Relaxed structures from a DFT study of Cl on O's site in amorphous In-Ga-Zn oxide (In:Ga:Zn = 3:1:1)

They can include metastable forms and reference structures, such as a clean host or a free molecule. Learned potentials proposed many of the starting structures, and made any amorphous part.

A periodic cell (ClGa14In42O97Zn14, charge +1), relaxed in r2SCAN:
168
Lattice="13.0419 0 0 0 13.0419 0 0 0 13.0419" pbc="T T T"
In 4.86 0.68 0.043
O 3.097 4.28 0.113
In 7.922 12.595 0.091
O 1.5 6.832 0.24
In 6.789 9.689 0.351
O 9.914 12.184 0.456
O 11.414 1.504 0.568
O 8.972 9.497 0.727
In 5.117 4.457 0.787
O 4.979 6.579 0.831
O 7.444 4.43 0.942
In 3.301 8.084 0.896
O 6.138 11.704 0.911
O 5.646 2.412 1.148
In 12.665 6.325 1.154
O 1.541 2.41 1.341
Ga 9.463 4.913 1.313
In 1.477 11.011 1.284
In 12.582 3.101 1.52
O 11.306 4.798 1.473
O 8.128 0.994 1.73
O 3.874 0.445 1.819
Ga 7.46 2.79 1.94
In 6.93 6.9 1.926
Zn 2.368 4.111 1.993
O 9.075 6.604 2.113
O 3.326 10.274 2.11
In 9.89 10.714 2.069
O 0.901 12.773 2.212
In 10.163 1.22 2.418
O 9.293 3.332 2.407
O 0.685 4.856 2.449
O 6.51 8.91 2.37
In 4.819 11.722 2.503
Zn 2.127 1.049 2.572
O 4.107 4.215 2.729
O 3.101 7.409 2.831
O 0.202 10.276 2.843
O 12.276 7.196 3.123
O 10.867 12.346 3.135
In 4.736 2.059 3.21
O 8.246 11.397 3.325
O 11.728 2.343 3.398
Zn 10.07 7.445 3.486
Zn 7.485 0.254 3.572
O 6.669 2.721 3.64
O 6.296 5.883 3.616
O 10.382 9.357 3.583
O 5.615 0.137 3.846
In 12.846 12.132 3.774
Ga 0.032 5.709 3.935
In 3.554 9.16 3.864
In 4.209 5.947 3.979
O 2.886 1.871 4.098
Zn 10.361 3.763 4.149
In 12.355 9.114 4.233
In 7.138 9.808 4.174
O 5.105 10.54 4.312
O 9.093 0.841 4.516
O 11.673 5.043 4.894
In 6.71 4.295 5.004
O 1.513 5.769 5.1
In 9.784 11.876 5.059
Zn 12.428 1.999 5.199
O 2.012 9.669 5.191
O 8.778 3.988 5.296
O 3.839 7.571 5.346
O 0.379 0.216 5.516
O 9.677 7.293 5.461
O 11.806 11.11 5.524
Zn 5.021 12.16 5.483
O 4.718 4.619 5.574
O 6.791 8.382 5.652
O 12.82 7.944 5.851
O 8.474 10.487 5.914
In 2.351 1.32 6.045
In 1.858 7.703 6.035
O 3.169 12.46 5.955
O 0.88 2.825 6.072
Zn 8.791 5.718 6.168
O 10.97 2.484 6.333
In 8.979 1.851 6.388
Ga 1.173 4.55 6.444
In 11.416 6.548 6.418
Zn 5.097 8.533 6.449
Zn 8.553 8.625 6.483
Ga 2.642 10.819 6.519
O 6.314 12.821 6.687
O 4.149 2.141 6.84
Ga 12.837 11.994 6.809
O 7.015 2.54 6.906
O 7.099 5.567 7.06
O 9.402 12.852 7.129
Ga 4.192 3.984 7.189
O 4.247 10.201 7.175
Zn 7.744 11.686 7.281
Ga 5.694 1.317 7.402
O 12.822 5.205 7.541
O 1.104 10.9 7.522
O 2.489 4.465 7.709
O 10.097 5.403 7.673
In 11.251 3.601 8.041
O 1.814 7.53 8.067
O 4.676 7.746 8.257
O 8.363 8.111 8.345
O 12.233 12.87 8.314
In 7.411 3.978 8.437
O 11.385 7.801 8.5
O 1.961 1.315 8.559
O 9.3 2.763 8.583
In 6.561 6.951 8.61
O 5.242 4.219 8.681
O 6.91 10.891 8.859
Zn 1.62 3.243 9.001
In 0.095 6.747 8.958
In 4.977 9.904 9.133
In 10.289 12.632 9.091
O 5.316 1.024 9.205
In 9.644 6.673 9.326
O 10.016 10.589 9.336
Ga 0.342 0.788 9.444
O 12.643 2.638 9.369
Ga 3.096 7.626 9.409
Zn 1.316 10.323 9.374
Ga 11.149 9.234 9.732
In 3.402 0.277 9.775
O 7.856 5.667 9.838
O 8.486 0.248 9.925
O 2.993 9.426 9.966
O 1.514 12.176 10.033
In 8.161 9.627 10.079
Ga 8.691 2.014 10.241
O 6.327 8.448 10.225
O 7.114 3.002 10.348
O 12.848 9.473 10.318
In 6.537 12.493 10.274
O 4.55 11.623 10.396
In 4.877 3.29 10.511
O 2.598 3.826 10.547
Cl 11.508 5.341 10.478
O 1.242 6.99 10.591
O 3.855 6.667 10.781
O 9.802 8.306 10.78
O 11.238 0.477 10.897
O 0.759 1.185 11.344
O 3.801 1.628 11.498
In 11.67 2.587 11.486
O 9.582 2.938 11.529
In 2.319 5.591 11.729
O 7.493 10.918 11.668
In 7.889 4.513 11.751
O 5.731 4.809 11.782
In 5.579 7.165 11.833
Zn 3.532 10.409 11.823
Ga 1.201 12.482 11.843
O 6.609 0.658 11.988
In 0.429 8.379 12.018
In 1.956 2.644 12.299
O 0.07 3.712 12.479
O 9.421 5.632 12.595
O 4.748 9.086 12.674
O 2.76 12.065 12.7
Ga 11.402 12.886 12.677
O 12.857 11.743 12.772
O 7.345 7.603 12.889
In 9.582 7.712 12.898
O 1.913 9.481 12.917
O 11.749 7.788 13.034

A periodic cell (ClGa14In42O97Zn14, charge +1), relaxed in HSE06:
168
Lattice="13.0419 0 0 0 13.0419 0 0 0 13.0419" pbc="T T T"
In 4.88 0.794 0.011
O 3.102 4.274 0.087
In 7.922 12.579 0.108
O 1.503 6.82 0.255
In 6.825 9.674 0.363
O 9.897 12.168 0.478
O 11.388 1.492 0.601
O 9.004 9.483 0.73
In 5.112 4.49 0.793
O 4.988 6.593 0.829
O 7.453 4.422 0.922
In 3.298 8.095 0.903
O 6.22 11.642 0.959
O 5.646 2.458 1.14
In 12.665 6.326 1.161
O 1.518 2.418 1.307
Ga 9.465 4.921 1.307
In 1.466 11.004 1.288
In 12.557 3.098 1.513
O 11.307 4.803 1.453
O 3.909 0.45 1.749
O 8.134 1.006 1.734
Ga 7.477 2.803 1.937
In 6.941 6.908 1.925
Zn 2.358 4.108 1.971
O 9.063 6.586 2.132
O 3.317 10.291 2.12
In 9.875 10.709 2.091
O 0.926 12.741 2.255
In 10.161 1.217 2.44
O 9.295 3.345 2.407
O 0.672 4.844 2.445
O 6.57 8.9 2.382
Zn 2.151 1.043 2.487
In 4.821 11.722 2.453
O 4.093 4.24 2.719
O 3.143 7.433 2.83
O 0.22 10.272 2.877
O 12.295 7.186 3.119
O 10.864 12.344 3.148
In 4.749 2.065 3.183
O 11.713 2.348 3.401
O 8.261 11.388 3.356
Zn 10.048 7.437 3.504
Zn 7.492 0.239 3.566
O 6.659 2.74 3.621
O 6.295 5.885 3.6
O 10.398 9.34 3.57
O 5.61 0.139 3.787
In 12.837 12.121 3.787
Ga 0.029 5.697 3.931
In 3.541 9.179 3.869
O 2.911 1.843 4.038
In 4.224 5.959 3.975
Zn 10.346 3.769 4.154
In 12.352 9.091 4.217
In 7.127 9.819 4.183
O 5.102 10.544 4.277
O 9.089 0.835 4.539
O 11.666 5.053 4.891
In 6.717 4.308 4.974
O 1.491 5.774 5.109
In 9.787 11.885 5.08
Zn 12.412 2.003 5.214
O 2.03 9.653 5.219
O 8.757 3.995 5.301
O 3.825 7.566 5.34
Zn 5.008 12.18 5.428
O 0.37 0.215 5.519
O 9.681 7.281 5.481
O 11.794 11.132 5.539
O 4.743 4.62 5.565
O 6.788 8.415 5.663
O 12.819 7.945 5.844
O 8.49 10.494 5.92
O 3.164 12.455 5.937
In 2.365 1.316 5.972
O 0.912 2.822 6.012
In 1.854 7.695 6.043
Zn 8.796 5.704 6.206
In 8.977 1.842 6.41
O 10.957 2.497 6.356
Ga 1.169 4.538 6.437
In 11.43 6.545 6.414
Zn 5.081 8.526 6.448
Zn 8.56 8.632 6.482
Ga 2.646 10.824 6.53
O 6.326 12.817 6.617
O 4.157 2.111 6.8
Ga 12.833 12.004 6.82
O 7.024 2.514 6.936
O 7.099 5.57 7.094
Ga 4.195 3.948 7.157
O 4.236 10.194 7.196
O 9.405 12.861 7.154
Zn 7.733 11.691 7.276
Ga 5.698 1.284 7.386
O 12.829 5.192 7.543
O 1.106 10.913 7.524
O 2.496 4.429 7.679
O 10.126 5.419 7.68
In 11.232 3.604 8.062
O 1.829 7.478 8.07
O 4.71 7.744 8.264
O 12.233 12.865 8.34
In 7.375 3.97 8.446
O 8.383 8.115 8.354
O 11.411 7.796 8.527
O 1.979 1.322 8.59
O 9.28 2.789 8.594
In 6.595 6.973 8.62
O 5.214 4.169 8.67
O 6.911 10.888 8.865
Zn 1.629 3.24 8.995
In 0.102 6.721 8.964
In 4.981 9.915 9.139
In 10.284 12.63 9.114
O 5.325 0.921 9.163
In 9.654 6.675 9.329
Ga 0.36 0.796 9.437
O 12.626 2.63 9.364
Ga 3.128 7.631 9.385
Zn 1.314 10.329 9.381
O 10.027 10.592 9.362
Ga 11.158 9.232 9.745
In 3.416 0.272 9.782
O 7.866 5.669 9.835
O 8.478 0.262 9.923
O 3.001 9.417 9.951
O 1.53 12.179 10.036
In 8.169 9.633 10.082
Ga 8.659 2.027 10.239
O 6.335 8.456 10.227
O 12.847 9.49 10.345
In 6.543 12.475 10.283
O 7.083 3.018 10.365
O 4.553 11.612 10.416
In 4.828 3.387 10.534
Cl 11.493 5.324 10.465
O 2.57 3.866 10.551
O 1.206 6.977 10.611
O 3.853 6.683 10.782
O 9.802 8.305 10.776
O 11.201 0.476 10.932
O 0.758 1.177 11.334
O 3.806 1.675 11.466
In 11.634 2.564 11.477
O 9.563 2.943 11.521
In 7.887 4.527 11.747
In 2.328 5.622 11.739
O 7.51 10.91 11.668
O 5.729 4.846 11.789
In 5.574 7.199 11.841
Zn 3.533 10.415 11.836
Ga 1.176 12.473 11.837
O 6.613 0.623 12.002
In 0.425 8.372 12.022
In 1.914 2.668 12.272
O 0.019 3.672 12.469
O 9.405 5.65 12.597
O 4.746 9.089 12.695
O 2.713 12.037 12.704
Ga 11.379 12.882 12.703
O 12.839 11.757 12.786
O 7.344 7.612 12.891
In 9.595 7.717 12.884
O 1.895 9.457 12.946
O 11.757 7.772 13.03
